Relaxed structures: Pmmn TaNi3(001) on P4/nmm LaCuOSe(101)

2 cells of TaNi3(001) on 1 of LaCuOSe(101), with [100] along [010]; the film is strained by −3.7% and −4.5% in the plane and +3.9% along its normal. The learned potential PET-MAD placed the film on the substrate, for up to three pairs of terminations. DFT then relaxed up to 6 Å on each side of the interface, with the rest of the substrate held and the rest of the film rigid, and the same atoms of each slab alone.

The interface (10 Cu, 10 La, 36 Ni, 10 O, 10 Se and 12 Ta atoms), relaxed in r2SCAN+rVV10:
88
Lattice="4.0426 0 0 0 9.6371 0 0 0 44.8" pbc="T T F"
Se 0.004 3.301 6.681
O 4.041 6.851 7.298
Cu 2.025 2.529 7.626
La 2.013 5.767 7.724
La 4.04 8.778 8.596
O 2.02 7.721 9.063
Cu 0.005 2.937 9.167
Se 2.027 1.472 9.789
Se 0 5.095 10.323
Cu 2.02 3.709 10.916
O 0 8.502 10.916
La 2.021 7.404 11.463
La 0 0.853 12.246
Cu 0 4.55 12.764
O 2.021 9.368 12.764
Se 2.021 3.215 13.381
Se 0 6.732 13.982
O 0 0.579 14.599
Cu 2.021 5.398 14.599
La 2.021 9.095 15.117
La 0 2.549 15.915
O 2.021 1.427 16.434
Cu 0 6.246 16.434
Se 2.021 4.911 17.05
Se 0 8.428 17.652
O 0 2.275 18.268
Cu 2.021 7.093 18.268
La 2.021 1.153 18.787
La 4.015 4.174 19.657
Cu 4.004 7.863 20.043
O 1.992 3.079 20.194
Se 1.983 6.458 20.689
Se 4.001 0.485 21.301
Cu 1.984 8.774 21.355
O 3.989 3.858 22.086
La 1.967 2.757 22.566
La 3.957 5.868 23.356
O 1.946 4.767 23.821
Se 1.905 8.314 23.778
Cu 3.907 0.029 24.21
Ni 1.866 0.091 25.659
Ni 1.863 4.81 25.742
Ni 1.857 2.441 25.8
Ni 1.855 7.267 25.88
Ni 3.881 1.26 26.339
Ni 3.889 6.057 26.574
Ta 3.879 3.652 26.787
Ta 3.879 8.479 26.817
Ta 1.855 1.194 27.977
Ta 1.857 6.026 28.073
Ni 1.856 3.608 28.285
Ni 1.855 8.437 28.349
Ni 3.876 2.405 29.02
Ni 3.876 0.008 29.053
Ni 3.878 4.799 29.058
Ni 3.877 7.24 29.068
Ni 1.853 2.388 30.441
Ni 1.853 0.01 30.466
Ni 1.854 4.822 30.47
Ni 1.853 7.21 30.482
Ni 3.874 1.201 31.216
Ni 3.874 6.019 31.216
Ta 3.874 3.61 31.436
Ta 3.874 8.428 31.436
Ta 1.853 1.2 32.763
Ta 1.853 6.019 32.763
Ni 1.853 3.61 32.983
Ni 1.853 8.428 32.983
Ni 3.875 2.43 33.714
Ni 3.874 4.791 33.716
Ni 3.875 7.248 33.714
Ni 3.874 9.61 33.716
Ni 1.854 -0.001 35.129
Ni 1.854 2.401 35.127
Ni 1.854 4.818 35.129
Ni 1.854 7.22 35.127
Ni 3.876 1.201 35.796
Ni 3.876 6.02 35.796
Ta 3.874 3.61 36.203
Ta 3.874 8.429 36.203
Ta 1.856 1.201 37.369
Ta 1.856 6.02 37.369
Ni 1.854 3.611 37.841
Ni 1.854 8.43 37.841
Ni 3.875 2.408 38.388
Ni 3.875 4.815 38.387
Ni 3.875 7.226 38.388
Ni 3.875 9.633 38.387

The slab of P4/nmm LaCuOSe(101) alone (10 Cu, 10 La, 10 O and 10 Se atoms), relaxed in r2SCAN+rVV10:
40
Lattice="4.0426 0 0 0 9.6371 0 0 0 30.72" pbc="T T F"
Se 0.004 3.301 6.523
O 4.041 6.851 7.14
Cu 2.025 2.529 7.468
La 2.013 5.767 7.566
La 4.04 8.778 8.437
O 2.02 7.721 8.905
Cu 0.005 2.937 9.008
Se 2.027 1.472 9.631
Se 0 5.095 10.165
Cu 2.02 3.709 10.758
O 0 8.502 10.758
La 2.021 7.404 11.305
La 0 0.853 12.087
Cu 0 4.55 12.606
O 2.021 9.368 12.606
Se 2.021 3.215 13.222
Se 0 6.732 13.824
O 0 0.579 14.441
Cu 2.021 5.398 14.441
La 2.021 9.095 14.959
La 0 2.549 15.757
O 2.021 1.427 16.275
Cu 0 6.246 16.275
Se 2.021 4.911 16.892
Se 0 8.428 17.494
O 0 2.275 18.11
Cu 2.021 7.093 18.11
La 2.021 1.153 18.629
La 4.042 4.26 19.418
O 2.02 3.154 19.962
Cu 4.041 7.945 19.977
Se 2.02 6.546 20.538
Se 4.041 0.556 21.09
Cu 2.018 8.667 21.714
O 4.041 3.937 21.825
La 2.02 2.868 22.274
La 4.039 5.86 23.215
Cu 4.039 9.066 23.207
O 2.019 4.762 23.619
Se 2.018 8.336 24.182

The strained slab of Pmmn TaNi3(001) alone (36 Ni and 12 Ta atoms), relaxed in r2SCAN+rVV10:
48
Lattice="4.0426 0 0 0 9.6371 0 0 0 25.6" pbc="T T F"
Ni 1.715 2.297 6.486
Ni 1.715 4.694 6.487
Ni 1.715 7.116 6.486
Ni 1.715 9.513 6.487
Ni 3.736 1.087 7.034
Ni 3.736 5.905 7.033
Ta 3.736 3.496 7.499
Ta 3.736 8.314 7.499
Ta 1.714 1.086 8.657
Ta 1.714 5.905 8.657
Ni 1.714 3.495 9.077
Ni 1.714 8.314 9.076
Ni 3.736 2.292 9.745
Ni 3.736 4.699 9.745
Ni 3.736 7.111 9.745
Ni 3.736 9.517 9.745
Ni 1.714 2.27 11.17
Ni 1.714 4.719 11.171
Ni 1.714 7.089 11.17
Ni 1.714 9.538 11.171
Ni 3.735 1.086 11.916
Ni 3.735 5.904 11.916
Ta 3.735 3.495 12.137
Ta 3.735 8.313 12.137
Ta 1.714 1.085 13.463
Ta 1.714 5.904 13.463
Ni 1.714 3.495 13.683
Ni 1.714 8.313 13.683
Ni 3.736 2.314 14.415
Ni 3.735 4.676 14.416
Ni 3.736 7.133 14.415
Ni 3.735 9.495 14.416
Ni 1.715 2.286 15.827
Ni 1.715 4.702 15.829
Ni 1.715 7.104 15.827
Ni 1.715 9.521 15.829
Ni 3.737 1.086 16.496
Ni 3.737 5.905 16.496
Ta 3.736 3.495 16.903
Ta 3.736 8.314 16.903
Ta 1.717 1.086 18.07
Ta 1.717 5.905 18.07
Ni 1.715 3.496 18.542
Ni 1.715 8.315 18.542
Ni 3.736 2.292 19.088
Ni 3.736 4.7 19.088
Ni 3.736 7.111 19.088
Ni 3.736 9.518 19.088

The interface (10 Cu, 10 La, 36 Ni, 10 O, 10 Se and 12 Ta atoms), relaxed in r2SCAN+rVV10:
88
Lattice="4.0426 0 0 0 9.6371 0 0 0 44.8" pbc="T T F"
La 0.003 8.889 6.667
O 2.025 7.917 6.92
Se 2.027 1.628 7.407
Cu 0.007 2.868 7.599
Se 0.003 5.173 8.159
O 0.003 8.547 8.839
Cu 2.025 3.904 8.902
La 2.022 7.362 9.297
La 0 0.87 10.199
Cu 0.009 4.587 10.582
O 2.023 9.367 10.652
Se 2.027 3.224 11.28
Se 0 6.732 11.877
O 0 0.579 12.493
Cu 2.021 5.398 12.493
La 2.021 9.095 13.012
La 0 2.549 13.81
O 2.021 1.427 14.328
Cu 0 6.246 14.328
Se 2.021 4.911 14.945
Se 0 8.428 15.546
O 0 2.275 16.163
Cu 2.021 7.093 16.163
La 2.021 1.153 16.681
La 0 4.244 17.48
O 2.021 3.123 17.998
Cu 0 7.941 17.998
Se 2.021 6.607 18.615
Se 0 0.465 19.219
O 4.041 3.908 19.833
Cu 2.022 8.759 19.934
La 2.02 2.788 20.279
La 4.039 5.987 21.166
O 2.018 4.808 21.508
Cu 4.038 9.399 21.63
Se 2.017 8.185 22.32
Se 4.036 1.839 23.197
O 4.037 5.449 23.593
La 2.015 4.285 23.725
Cu 2.014 0.443 23.96
Ni 4.034 0.662 25.453
Ni 4.034 7.883 25.538
Ni 4.035 5.498 25.632
Ni 4.034 3.031 25.782
Ni 2.013 9.06 26.169
Ta 2.013 1.804 26.645
Ni 2.013 4.244 26.575
Ta 2.013 6.675 26.649
Ta 4.034 9.068 27.753
Ta 4.034 4.254 27.958
Ni 4.034 1.824 28.19
Ni 4.034 6.671 28.181
Ni 2.013 0.62 28.891
Ni 2.013 3.015 28.93
Ni 2.013 5.486 28.923
Ni 2.013 7.886 28.875
Ni 4.034 0.613 30.309
Ni 4.034 3.051 30.342
Ni 4.034 5.445 30.337
Ni 4.034 7.882 30.3
Ni 2.013 4.249 31.071
Ni 2.013 9.067 31.071
Ta 2.013 1.839 31.291
Ta 2.013 6.657 31.291
Ta 4.034 4.248 32.617
Ta 4.034 9.066 32.617
Ni 4.034 1.839 32.837
Ni 4.034 6.658 32.837
Ni 2.013 0.659 33.569
Ni 2.013 3.021 33.571
Ni 2.013 5.477 33.569
Ni 2.013 7.839 33.571
Ni 4.035 0.63 34.981
Ni 4.035 3.047 34.984
Ni 4.035 5.449 34.981
Ni 4.035 7.865 34.984
Ni 2.014 4.249 35.651
Ni 2.014 9.068 35.651
Ta 2.013 1.839 36.058
Ta 2.013 6.658 36.058
Ta 4.037 4.249 37.224
Ta 4.037 9.068 37.224
Ni 4.035 1.84 37.696
Ni 4.035 6.659 37.696
Ni 2.013 0.637 38.243
Ni 2.014 3.044 38.242
Ni 2.013 5.455 38.243
Ni 2.014 7.863 38.242

The slab of P4/nmm LaCuOSe(101) alone (10 Cu, 10 La, 10 O and 10 Se atoms), relaxed in r2SCAN+rVV10:
40
Lattice="4.0426 0 0 0 9.6371 0 0 0 30.24" pbc="T T F"
La 0.003 8.889 6.537
O 2.025 7.917 6.79
Se 2.027 1.628 7.278
Cu 0.007 2.868 7.469
Se 0.003 5.173 8.029
O 0.003 8.547 8.709
Cu 2.025 3.904 8.773
La 2.022 7.362 9.167
La 0 0.87 10.069
Cu 0.009 4.587 10.452
O 2.023 9.367 10.522
Se 2.027 3.224 11.15
Se 0 6.732 11.747
O 0 0.579 12.364
Cu 2.021 5.398 12.364
La 2.021 9.095 12.882
La 0 2.549 13.68
O 2.021 1.427 14.199
Cu 0 6.246 14.199
Se 2.021 4.911 14.815
Se 0 8.428 15.417
O 0 2.275 16.033
Cu 2.021 7.093 16.033
La 2.021 1.153 16.552
La 0 4.244 17.35
O 2.021 3.123 17.868
Cu 0 7.941 17.868
Se 2.021 6.607 18.485
Se 4.042 0.486 19.062
O 4.042 3.974 19.721
Cu 2.02 8.757 19.784
La 2.021 2.819 20.18
La 4.042 5.967 21.083
Cu 0 9.426 21.435
O 2.02 4.791 21.554
Se 2.021 8.167 22.196
Cu 2.02 0.824 22.741
Se 4.041 2.062 22.924
O 4.041 5.4 23.495
La 2.02 4.428 23.73
